Relaxed structures from a DFT study of Sn on As's site at the coherent twin boundary on (111) in BAs (F-43m); a rotation twin

They can include metastable forms, forms that only their symmetry keeps from distorting, and reference structures, such as a clean host or a free molecule. Many lattices were held, and may come from another functional. Learned potentials proposed many of the starting structures, and made any amorphous part.

A periodic cell with the fault and a point defect at one site (143 As, 144 B and 1 Sn atoms, charge -1), relaxed in r2SCAN:
288
Lattice="10.1538 -5.8623 0 0 11.7246 0 0 0 33.2042" pbc="T T T"
As 5.073 -2.929 2.048
As 5.08 2.933 2.048
As 0 5.858 2.048
As 8.46 -2.931 2.05
As 0 0 2.053
As 3.385 0.001 2.051
As 6.769 0 2.054
As 1.693 2.931 2.05
As 8.462 2.93 2.05
As 3.384 5.862 2.054
As 6.768 5.863 2.051
As 1.692 8.792 2.05
B 6.763 -3.904 2.734
B 1.694 -0.978 2.741
B 5.076 -0.976 2.743
B 8.461 -0.978 2.743
B 0 1.956 2.741
B 3.391 1.958 2.734
B 6.77 1.955 2.743
B 1.692 4.884 2.743
B 5.078 4.886 2.743
B 8.46 4.884 2.741
B 0 7.809 2.734
B 3.383 7.817 2.743
As 6.76 -3.904 4.802
As 1.692 -0.977 4.812
As 5.075 -0.976 4.818
As 8.461 -0.979 4.818
As -0.001 1.954 4.812
As 3.392 1.959 4.802
As 6.77 1.955 4.818
As 1.692 4.883 4.818
As 5.078 4.886 4.818
As 8.46 4.885 4.812
As -0.001 7.807 4.802
As 3.382 7.817 4.818
B 8.444 -4.876 5.485
B 3.382 -1.953 5.51
B 6.766 -1.954 5.505
B 1.708 0.987 5.485
B 5.078 0.979 5.505
B 8.462 0.975 5.505
B -0.001 3.906 5.51
B 3.386 3.908 5.505
B 6.77 3.909 5.51
B 1.691 6.837 5.505
B 5.075 6.841 5.505
B -0.001 9.751 5.486
As 8.46 -4.885 7.546
As 1.692 0.977 7.546
As 10.153 3.908 7.546
As 3.38 -1.952 7.586
As 6.769 -1.956 7.579
As 5.074 0.977 7.579
As 8.462 0.978 7.579
As -0.001 3.904 7.586
As 3.383 3.906 7.579
As 6.772 3.91 7.586
As 1.69 6.84 7.579
As 5.078 6.84 7.579
B 10.153 -5.862 8.132
B 5.074 -2.93 8.27
B 8.458 -2.938 8.272
B 3.38 0.006 8.272
B 6.768 0 8.269
B 1.695 2.924 8.272
B 5.079 2.932 8.271
B 8.468 2.932 8.272
B -0.001 5.859 8.27
B 3.384 5.862 8.269
B 6.772 5.868 8.272
B 1.684 8.794 8.272
As 5.069 -2.927 10.367
As 8.432 -2.919 10.374
Sn -0.001 0 10.356
As 3.409 0.018 10.374
As 6.768 0 10.367
As 10.152 -0.009 10.367
As 1.72 2.944 10.374
As 5.083 2.935 10.367
As 8.464 2.9 10.374
As 3.383 5.862 10.367
As 6.743 5.88 10.374
As 1.688 8.762 10.374
B 8.352 -4.823 11.099
B 10.153 -1.964 11.055
B 3.376 -1.95 11.055
B 6.753 -1.936 11.055
B 1.799 1.039 11.1
B 5.1 0.98 11.055
B 8.451 0.954 11.055
B 10.153 3.783 11.1
B 3.398 3.927 11.055
B 6.776 3.912 11.055
B 1.7 6.817 11.055
B 5.052 6.842 11.055
As 8.436 -4.871 13.137
As 3.382 -1.953 13.126
As 6.764 -1.953 13.131
As 1.715 0.991 13.137
As 5.079 0.98 13.13
As 8.462 0.973 13.13
As -0.001 3.906 13.126
As 3.388 3.909 13.13
As 6.77 3.909 13.126
As 10.153 3.88 13.137
As 1.69 6.835 13.13
As 5.073 6.842 13.13
B 6.758 -3.903 13.844
B 10.153 -3.911 13.813
B 1.689 -0.976 13.813
B 5.074 -0.975 13.82
B 8.459 -0.98 13.82
B 10.153 1.942 13.844
B 3.394 1.96 13.844
B 6.77 1.954 13.82
B 1.692 4.883 13.82
B 5.077 4.887 13.82
B 8.462 4.886 13.813
B 3.381 7.816 13.82
As 6.759 -3.903 15.905
As 1.691 -0.977 15.887
As 5.074 -0.976 15.893
As 8.461 -0.979 15.893
As -0.001 1.954 15.887
As 3.393 1.959 15.905
As 6.77 1.955 15.893
As 1.692 4.883 15.893
As 5.078 4.886 15.893
As 8.461 4.885 15.887
As -0.001 7.806 15.905
As 3.382 7.817 15.893
B 5.07 -2.928 16.593
B 8.46 -2.932 16.586
B -0.001 0 16.581
B 3.383 0.001 16.586
B 6.768 0 16.584
B 1.692 2.93 16.586
B 5.082 2.934 16.593
B 8.462 2.931 16.586
B -0.001 5.856 16.593
B 3.384 5.862 16.584
B 6.769 5.863 16.586
B 1.69 8.793 16.586
As 5.073 -2.929 18.661
As 8.461 -2.931 18.657
As 0 0 18.654
As 3.384 0 18.657
As 6.769 0 18.656
As 1.692 2.931 18.657
As 5.08 2.933 18.661
As 8.461 2.932 18.657
As 0 5.859 18.661
As 3.384 5.862 18.656
As 6.769 5.862 18.657
As 1.692 8.794 18.657
B 8.462 -4.885 19.349
B 6.768 -1.954 19.349
B 1.691 0.977 19.349
B 5.077 0.977 19.349
B 8.461 0.977 19.349
B 3.384 3.908 19.349
B 1.692 6.839 19.349
B 5.076 6.839 19.349
B -0.001 9.771 19.348
B 3.382 -1.953 19.353
B -0.001 3.906 19.353
B 6.77 3.909 19.353
As 8.462 -4.885 21.42
As 3.383 -1.953 21.422
As 6.769 -1.954 21.421
As 1.692 0.977 21.42
As 5.077 0.977 21.42
As 8.461 0.977 21.42
As 0 3.907 21.422
As 3.385 3.909 21.42
As 6.77 3.909 21.422
As 1.692 6.84 21.421
As 5.077 6.84 21.42
As 0 9.771 21.42
B 6.769 -3.908 22.112
B 1.691 -0.977 22.113
B 5.076 -0.977 22.112
B 8.461 -0.977 22.112
B 0 1.954 22.113
B 3.384 1.954 22.112
B 6.769 1.954 22.112
B 1.692 4.885 22.112
B 5.077 4.885 22.112
B 8.462 4.886 22.113
B 0 7.817 22.112
B 3.384 7.817 22.112
As 6.769 -3.908 24.182
As 1.692 -0.976 24.182
As 5.077 -0.977 24.182
As 8.462 -0.977 24.182
As 0 1.954 24.182
As 3.385 1.955 24.182
As 6.769 1.954 24.182
As 1.693 4.886 24.182
As 5.077 4.886 24.182
As 8.462 4.886 24.183
As 0 7.817 24.182
As 3.385 7.817 24.182
B 5.077 -2.931 24.874
B 8.462 -2.931 24.875
B 0 0 24.875
B 3.385 0 24.875
B 6.769 0 24.875
B 1.692 2.931 24.875
B 5.077 2.931 24.874
B 8.462 2.932 24.875
B 0 5.863 24.874
B 3.385 5.863 24.875
B 6.769 5.863 24.875
B 1.692 8.794 24.875
As 5.077 -2.931 26.967
As 8.462 -2.931 26.967
As 0 0.001 26.967
As 3.385 0 26.967
As 6.77 0 26.967
As 1.693 2.932 26.967
As 5.077 2.932 26.967
As 8.462 2.932 26.967
As 0 5.863 26.967
As 3.385 5.863 26.967
As 6.77 5.863 26.967
As 1.693 8.794 26.967
B 6.77 -3.908 27.664
B 1.693 -0.976 27.663
B 5.077 -0.976 27.663
B 8.462 -0.977 27.663
B 0 1.954 27.663
B 3.385 1.955 27.664
B 6.77 1.955 27.663
B 1.693 4.886 27.663
B 5.077 4.886 27.663
B 8.462 4.886 27.663
B 0.001 7.817 27.664
B 3.385 7.817 27.663
As 6.77 -3.908 29.732
As 1.693 -0.976 29.731
As 5.077 -0.976 29.731
As 8.462 -0.977 29.731
As 0 1.954 29.731
As 3.385 1.955 29.732
As 6.77 1.955 29.731
As 1.693 4.885 29.731
As 5.078 4.886 29.731
As 8.462 4.886 29.731
As 0 7.817 29.732
As 3.385 7.817 29.731
B 8.462 -4.885 30.422
B 3.385 -1.953 30.42
B 6.77 -1.953 30.422
B 1.693 0.978 30.422
B 5.078 0.978 30.422
B 8.462 0.977 30.422
B 0.001 3.908 30.421
B 3.385 3.909 30.422
B 6.77 3.909 30.42
B 1.693 6.839 30.422
B 5.077 6.84 30.422
B 0.001 9.771 30.422
As 8.462 -4.885 32.494
As 3.384 -1.953 32.491
As 6.769 -1.954 32.493
As 1.693 0.977 32.494
As 5.078 0.978 32.493
As 8.462 0.976 32.493
As 0 3.907 32.491
As 3.385 3.909 32.493
As 6.77 3.909 32.491
As 1.692 6.839 32.493
As 5.076 6.84 32.493
As 0 9.771 32.494
B 5.075 -2.929 33.181
B 8.461 -2.93 33.183
B 0 0 33.185
B 3.385 0 33.183
B 6.769 0 33.185
B 1.693 2.932 33.183
B 5.08 2.933 33.181
B 8.462 2.931 33.183
B 0 5.86 33.181
B 3.385 5.863 33.185
B 6.769 5.863 33.183
B 1.693 8.793 33.183

A periodic cell with the fault and a point defect at one site (143 As, 144 B and 1 Sn atoms, charge -1), relaxed in r2SCAN:
288
Lattice="10.1538 -5.8623 0 0 11.7246 0 0 0 33.2042" pbc="T T T"
As 8.454 -2.927 2.037
As 0 0 2.05
As 3.385 -0.001 2.049
As 1.693 2.932 2.05
As 5.085 2.935 2.037
As 1.692 8.785 2.037
As 5.076 -2.931 2.053
As 6.769 0.001 2.053
As 8.463 2.931 2.052
As 0 5.861 2.053
As 3.385 5.861 2.053
As 6.77 5.863 2.053
B 6.769 -3.907 2.741
B 10.137 -3.898 2.722
B 5.077 -0.977 2.743
B 8.461 -0.978 2.741
B 3.403 1.964 2.722
B 6.77 1.955 2.741
B 1.693 4.885 2.743
B 5.078 4.885 2.741
B 8.462 4.885 2.743
B 0.001 7.816 2.741
B 3.384 7.816 2.741
B 1.693 10.727 2.722
As 6.773 -3.91 4.817
As 10.153 -3.908 4.785
As 5.077 -0.977 4.819
As 8.465 -0.98 4.817
As 3.385 1.954 4.785
As 6.765 1.952 4.817
As 1.692 4.885 4.819
As 5.074 4.883 4.817
As 8.461 4.885 4.819
As 0 7.82 4.817
As 3.384 7.82 4.817
As 1.692 10.746 4.786
B 1.692 0.977 5.366
B 8.466 -4.886 5.509
B 6.772 -1.956 5.507
B 3.383 -1.95 5.509
B 5.073 0.976 5.509
B 8.462 0.977 5.503
B 0.003 3.905 5.509
B 3.382 3.905 5.509
B 6.767 3.907 5.507
B 1.692 6.842 5.507
B 5.077 6.839 5.503
B 0.001 9.775 5.509
As 3.41 -1.967 7.59
As 6.775 -1.958 7.582
Sn 1.692 0.977 7.574
As 5.1 0.961 7.59
As 8.461 0.977 7.577
As 0.001 3.937 7.59
As 3.382 3.937 7.59
As 6.762 3.904 7.582
As 10.127 3.896 7.59
As 1.692 6.847 7.582
As 5.076 6.839 7.577
As 8.437 6.823 7.59
B 8.468 -2.935 8.27
B 3.495 -0.064 8.317
B 6.794 -0.001 8.263
B 10.142 0.022 8.263
B 5.069 2.927 8.27
B 8.447 2.911 8.263
B 1.692 3.059 8.316
B 10.043 5.799 8.317
B 3.395 5.885 8.263
B 6.744 5.861 8.263
B 1.692 8.802 8.27
B 5.09 8.773 8.263
As 8.466 -2.934 10.367
As 3.404 -0.011 10.377
As 6.773 0 10.362
As 10.151 0.004 10.362
As 5.072 2.929 10.367
As 8.458 2.928 10.362
As 1.692 2.955 10.376
As 3.386 5.866 10.362
As 6.764 5.862 10.362
As 10.133 5.851 10.376
As 1.691 8.799 10.367
As 5.079 8.79 10.362
B 1.691 0.977 11.047
B 6.771 -1.956 11.059
B 10.152 -1.948 11.073
B 5.082 0.975 11.073
B 8.461 0.977 11.063
B 3.385 3.915 11.073
B 6.766 3.907 11.059
B 10.148 3.904 11.073
B 1.691 6.843 11.059
B 5.076 6.839 11.063
B 8.455 6.838 11.073
B 3.388 9.766 11.073
As 6.768 -1.954 13.13
As 10.149 -1.95 13.135
As 1.692 0.977 13.119
As 5.081 0.979 13.135
As 8.461 0.977 13.132
As 3.388 3.912 13.135
As 6.769 3.909 13.13
As 10.152 3.903 13.136
As 1.691 6.839 13.13
As 5.076 6.84 13.132
As 8.456 6.841 13.135
As 3.385 9.766 13.135
B 6.766 -3.907 13.827
B 1.691 -0.977 13.82
B 5.077 -0.977 13.824
B 8.458 -0.976 13.827
B -0.001 1.954 13.82
B 3.384 1.954 13.82
B 6.771 1.956 13.827
B 1.692 4.886 13.824
B 5.078 4.887 13.827
B 8.46 4.885 13.824
B -0.001 7.814 13.827
B 3.384 7.814 13.827
As 6.767 -3.907 15.896
As 1.692 -0.977 15.891
As 5.077 -0.977 15.894
As 8.459 -0.976 15.896
As 0 1.954 15.892
As 3.384 1.954 15.892
As 6.77 1.955 15.896
As 1.692 4.886 15.894
As 5.078 4.886 15.896
As 8.461 4.885 15.895
As 0 7.815 15.896
As 3.384 7.815 15.896
B 5.075 -2.931 16.588
B 8.461 -2.931 16.586
B 0 0 16.585
B 3.384 0 16.585
B 6.768 0.001 16.588
B 1.692 2.931 16.585
B 5.076 2.931 16.586
B 8.462 2.932 16.588
B -0.001 5.862 16.588
B 3.384 5.862 16.588
B 6.769 5.863 16.588
B 1.692 8.794 16.586
As 5.076 -2.931 18.658
As 8.462 -2.931 18.657
As 0 0 18.656
As 3.384 0 18.656
As 6.769 0.001 18.658
As 1.692 2.931 18.656
As 5.077 2.931 18.657
As 8.462 2.932 18.658
As 0 5.862 18.658
As 3.384 5.862 18.658
As 6.77 5.863 18.658
As 1.692 8.794 18.657
B 8.462 -4.885 19.349
B 3.384 -1.954 19.349
B 6.769 -1.954 19.349
B 1.692 0.977 19.348
B 5.076 0.977 19.349
B 8.461 0.977 19.35
B 0 3.908 19.349
B 3.384 3.908 19.349
B 6.769 3.908 19.349
B 1.692 6.84 19.349
B 5.077 6.84 19.35
B 0 9.771 19.349
As 8.462 -4.885 21.42
As 3.385 -1.954 21.42
As 6.769 -1.954 21.42
As 1.692 0.977 21.419
As 5.077 0.977 21.42
As 8.462 0.977 21.42
As 0 3.908 21.42
As 3.385 3.908 21.42
As 6.769 3.908 21.42
As 1.692 6.84 21.42
As 5.077 6.84 21.42
As 0 9.771 21.42
B 6.769 -3.908 22.111
B 1.692 -0.977 22.111
B 5.077 -0.977 22.111
B 8.461 -0.977 22.111
B 0 1.954 22.111
B 3.384 1.954 22.111
B 6.769 1.954 22.111
B 1.692 4.885 22.111
B 5.077 4.885 22.111
B 8.461 4.885 22.111
B 0 7.817 22.111
B 3.384 7.817 22.111
As 6.769 -3.908 24.181
As 1.693 -0.977 24.181
As 5.077 -0.977 24.181
As 8.462 -0.977 24.181
As 0 1.954 24.181
As 3.385 1.954 24.181
As 6.769 1.954 24.181
As 1.693 4.885 24.181
As 5.077 4.885 24.181
As 8.462 4.885 24.181
As 0 7.817 24.181
As 3.385 7.817 24.181
B 5.077 -2.931 24.873
B 8.462 -2.931 24.873
B 0 0 24.873
B 3.384 0 24.873
B 6.769 0 24.873
B 1.692 2.931 24.873
B 5.077 2.931 24.873
B 8.462 2.931 24.873
B 0 5.862 24.873
B 3.385 5.862 24.873
B 6.769 5.862 24.873
B 1.692 8.794 24.873
As 5.077 -2.931 26.966
As 8.462 -2.931 26.966
As 0.001 0 26.965
As 3.385 0 26.965
As 6.769 0 26.965
As 1.693 2.931 26.965
As 5.077 2.931 26.966
As 8.462 2.931 26.965
As 0 5.862 26.965
As 3.385 5.862 26.965
As 6.77 5.862 26.965
As 1.693 8.793 26.966
B 6.769 -3.908 27.661
B 1.693 -0.977 27.662
B 5.077 -0.977 27.66
B 8.462 -0.977 27.661
B 0.001 1.954 27.662
B 3.385 1.954 27.662
B 6.77 1.954 27.661
B 1.693 4.885 27.66
B 5.078 4.886 27.661
B 8.463 4.886 27.66
B 0 7.816 27.661
B 3.385 7.816 27.661
As 6.769 -3.908 29.729
As 1.693 -0.977 29.73
As 5.076 -0.977 29.727
As 8.461 -0.977 29.729
As 0 1.954 29.73
As 3.385 1.954 29.73
As 6.77 1.954 29.729
As 1.693 4.884 29.727
As 5.078 4.885 29.729
As 8.463 4.886 29.727
As 0.001 7.816 29.729
As 3.385 7.816 29.73
B 8.462 -4.885 30.419
B 3.385 -1.954 30.419
B 6.768 -1.953 30.417
B 1.693 0.977 30.421
B 5.078 0.977 30.419
B 8.462 0.977 30.42
B 0.001 3.909 30.419
B 3.385 3.909 30.419
B 6.772 3.91 30.417
B 1.693 6.837 30.417
B 5.078 6.839 30.42
B 0 9.77 30.419
As 8.461 -4.885 32.49
As 3.385 -1.955 32.49
As 6.766 -1.952 32.487
As 1.693 0.977 32.494
As 5.078 0.978 32.49
As 8.462 0.977 32.493
As -0.001 3.908 32.49
As 3.386 3.909 32.49
As 6.773 3.91 32.487
As 1.693 6.835 32.487
As 5.077 6.839 32.493
As 0.001 9.77 32.49
B 5.077 -2.931 33.182
B 8.456 -2.928 33.173
B 3.387 -0.001 33.182
B 6.769 0 33.182
B 1.693 2.933 33.182
B 5.084 2.935 33.173
B 8.463 2.931 33.182
B 0 5.862 33.182
B 3.385 5.862 33.182
B 6.77 5.863 33.182
B 1.693 8.786 33.173
B -0.001 11.724 33.182

A periodic cell with the fault and a point defect at one site (143 As, 144 B and 1 Sn atoms, charge -1), relaxed in r2SCAN:
288
Lattice="10.1538 -5.8623 0 0 11.7246 0 0 0 33.2042" pbc="T T T"
As 5.076 -2.931 2.051
As 8.461 -2.931 2.052
As 0 0 2.052
As 3.384 0 2.052
As 6.769 0 2.051
As 1.692 2.931 2.052
As 5.077 2.931 2.052
As 8.462 2.931 2.051
As 0 5.861 2.051
As 3.385 5.861 2.051
As 6.77 5.863 2.051
As 1.692 8.793 2.052
B 6.768 -3.907 2.741
B 1.692 -0.977 2.742
B 5.077 -0.977 2.742
B 8.46 -0.976 2.741
B 0 1.954 2.742
B 3.385 1.954 2.742
B 6.771 1.955 2.741
B 1.692 4.885 2.742
B 5.078 4.886 2.741
B 8.461 4.885 2.742
B 0 7.815 2.741
B 3.385 7.815 2.741
As 6.767 -3.907 4.812
As 10.152 -3.908 4.814
As 5.076 -0.977 4.814
As 8.459 -0.977 4.812
As 3.385 1.954 4.814
As 6.771 1.955 4.812
As 1.692 4.885 4.814
As 5.078 4.886 4.812
As 8.461 4.885 4.814
As 0 7.814 4.812
As 3.384 7.814 4.812
As 1.691 10.746 4.814
B 8.457 -4.884 5.5
B 6.768 -1.954 5.505
B 10.15 -1.952 5.5
B 1.692 0.977 5.506
B 5.08 0.979 5.5
B 8.461 0.976 5.504
B 3.388 3.91 5.499
B 6.769 3.908 5.504
B 1.692 6.838 5.505
B 5.076 6.839 5.504
B -0.001 9.766 5.5
B 3.384 9.766 5.499
As 6.769 -1.955 7.578
As 10.151 -1.951 7.568
As 1.691 0.976 7.576
As 5.08 0.976 7.568
As 8.46 0.976 7.577
As 3.386 3.911 7.567
As 6.767 3.907 7.577
As 10.15 3.904 7.568
As 1.691 6.839 7.577
As 5.076 6.839 7.577
As 8.456 6.839 7.568
As 3.386 9.766 7.568
B 3.399 -0.01 8.248
B 1.691 2.948 8.248
B 10.138 5.853 8.248
B 8.462 -2.933 8.266
B 6.769 0 8.268
B 10.152 0 8.268
B 5.074 2.93 8.266
B 8.46 2.929 8.268
B 3.384 5.862 8.268
B 6.767 5.862 8.267
B 1.691 8.794 8.266
B 5.076 8.792 8.268
As -0.001 -0.001 10.334
As 3.383 0 10.334
As 1.691 2.93 10.334
As 8.46 -2.932 10.363
As 6.765 0.002 10.364
As 10.152 -0.005 10.365
As 5.076 2.93 10.363
As 8.464 2.932 10.364
As 3.384 5.858 10.364
As 6.771 5.864 10.364
As 1.691 8.793 10.363
As 5.072 8.794 10.364
B 1.691 0.976 10.929
B 8.465 -4.885 11.06
B 3.379 -1.952 11.06
B 6.766 -1.954 11.057
B 5.071 0.977 11.06
B 8.46 0.976 11.059
B 0 3.903 11.06
B 3.382 3.903 11.06
B 6.77 3.909 11.057
B 1.691 6.836 11.057
B 5.076 6.839 11.059
B 0.002 9.773 11.06
As 8.437 -4.87 13.139
As 6.762 -1.951 13.13
As 10.127 -1.943 13.139
Sn 1.691 0.976 13.134
As 5.099 0.993 13.139
As 8.46 0.977 13.132
As 3.41 3.919 13.139
As 6.775 3.911 13.13
As 1.691 6.831 13.13
As 5.076 6.839 13.132
As 0.001 9.741 13.139
As 3.381 9.742 13.139
B 5.069 -0.974 13.816
B 8.447 -0.96 13.814
B 10.143 1.932 13.814
B 6.79 1.956 13.814
B 1.691 4.877 13.816
B 5.089 4.903 13.814
B 8.467 4.888 13.816
B 3.392 7.795 13.814
B 6.745 7.818 13.814
B 10.044 -3.846 13.864
B 3.492 2.016 13.864
B 1.691 10.621 13.864
As 6.766 -3.905 15.894
As 10.127 -3.894 15.903
As 5.074 -0.976 15.89
As 8.457 -0.977 15.894
As 3.409 1.969 15.903
As 6.771 1.957 15.894
As 1.692 4.883 15.89
As 5.08 4.885 15.894
As 8.462 4.886 15.89
As 0 7.812 15.893
As 3.382 7.812 15.893
As 1.691 10.717 15.903
B 8.45 -2.926 16.609
B 0.001 0 16.578
B 3.382 0 16.577
B 6.767 0.002 16.584
B 10.152 -0.003 16.584
B 1.691 2.928 16.578
B 5.087 2.937 16.609
B 8.463 2.931 16.584
B 3.385 5.86 16.584
B 6.769 5.864 16.584
B 1.691 8.78 16.609
B 5.073 8.793 16.584
As 5.074 -2.93 18.657
As 8.451 -2.926 18.67
As 0 0 18.652
As 3.384 0 18.651
As 6.767 0.001 18.657
As 1.692 2.931 18.651
As 5.086 2.937 18.67
As 8.463 2.932 18.657
As -0.001 5.86 18.657
As 3.384 5.86 18.657
As 6.771 5.863 18.657
As 1.692 8.782 18.67
B 1.692 0.977 19.345
B 5.076 0.978 19.35
B 8.461 0.977 19.348
B 3.385 3.907 19.35
B 5.076 6.839 19.348
B 3.383 9.77 19.35
B 8.461 -4.884 19.35
B 6.763 -1.951 19.358
B 10.152 -1.955 19.35
B 6.775 3.912 19.358
B 1.692 6.832 19.358
B 0.001 9.77 19.35
As 8.462 -4.885 21.421
As 3.385 -1.954 21.421
As 6.766 -1.952 21.425
As 1.692 0.977 21.418
As 5.077 0.977 21.421
As 8.462 0.977 21.42
As 0 3.908 21.421
As 3.384 3.908 21.421
As 6.773 3.911 21.425
As 1.692 6.835 21.425
As 5.077 6.839 21.42
As 0 9.771 21.421
B 6.769 -3.908 22.113
B 1.692 -0.977 22.112
B 5.075 -0.976 22.116
B 8.461 -0.977 22.113
B 0.001 1.954 22.112
B 3.384 1.954 22.112
B 6.769 1.955 22.113
B 1.692 4.883 22.117
B 5.077 4.886 22.113
B 8.463 4.886 22.117
B 0 7.816 22.113
B 3.385 7.816 22.113
As 6.77 -3.908 24.183
As 1.693 -0.976 24.182
As 5.076 -0.976 24.184
As 8.462 -0.977 24.183
As 0.001 1.954 24.182
As 3.385 1.954 24.182
As 6.77 1.954 24.183
As 1.693 4.884 24.185
As 5.077 4.886 24.182
As 8.463 4.886 24.184
As 0 7.817 24.183
As 3.385 7.817 24.182
B 5.077 -2.931 24.876
B 8.462 -2.931 24.875
B 0.001 0.001 24.876
B 3.384 0.001 24.876
B 6.77 0 24.876
B 1.693 2.931 24.877
B 5.077 2.931 24.875
B 8.462 2.932 24.876
B 0 5.862 24.876
B 3.385 5.863 24.876
B 6.77 5.863 24.876
B 1.693 8.794 24.875
As 5.078 -2.931 26.968
As 8.462 -2.931 26.968
As 0.001 0.001 26.969
As 3.385 0.001 26.968
As 6.77 0 26.968
As 1.693 2.931 26.969
As 5.077 2.931 26.968
As 8.462 2.932 26.968
As 0.001 5.863 26.968
As 3.385 5.863 26.968
As 6.77 5.863 26.968
As 1.693 8.794 26.968
B 6.77 -3.908 27.665
B 1.693 -0.976 27.665
B 5.078 -0.976 27.664
B 8.462 -0.977 27.665
B 0.001 1.955 27.665
B 3.385 1.955 27.665
B 6.77 1.955 27.665
B 1.693 4.886 27.665
B 5.078 4.886 27.664
B 8.462 4.886 27.665
B 0.001 7.817 27.665
B 3.385 7.817 27.665
As 6.77 -3.908 29.732
As 1.693 -0.977 29.732
As 5.077 -0.977 29.732
As 8.462 -0.977 29.732
As 0 1.954 29.732
As 3.385 1.954 29.732
As 6.77 1.954 29.732
As 1.693 4.885 29.732
As 5.077 4.886 29.732
As 8.462 4.886 29.732
As 0 7.817 29.732
As 3.385 7.817 29.732
B 8.462 -4.885 30.423
B 3.385 -1.954 30.423
B 6.77 -1.954 30.422
B 1.693 0.977 30.423
B 5.077 0.978 30.423
B 8.462 0.977 30.422
B 0.001 3.909 30.423
B 3.385 3.909 30.423
B 6.77 3.909 30.422
B 1.693 6.84 30.422
B 5.078 6.84 30.422
B 0.001 9.771 30.423
As 8.462 -4.885 32.494
As 3.385 -1.954 32.494
As 6.769 -1.954 32.494
As 1.692 0.977 32.494
As 5.077 0.977 32.493
As 8.462 0.977 32.493
As 0 3.908 32.494
As 3.385 3.908 32.493
As 6.77 3.908 32.493
As 1.692 6.839 32.493
As 5.077 6.84 32.493
As 0 9.771 32.494
B 5.077 -2.931 33.184
B 8.462 -2.931 33.184
B 0 0 33.185
B 3.385 0 33.185
B 6.769 0.001 33.184
B 1.693 2.931 33.185
B 5.077 2.932 33.184
B 8.462 2.931 33.184
B 0 5.862 33.184
B 3.385 5.862 33.183
B 6.77 5.863 33.184
B 1.693 8.793 33.184
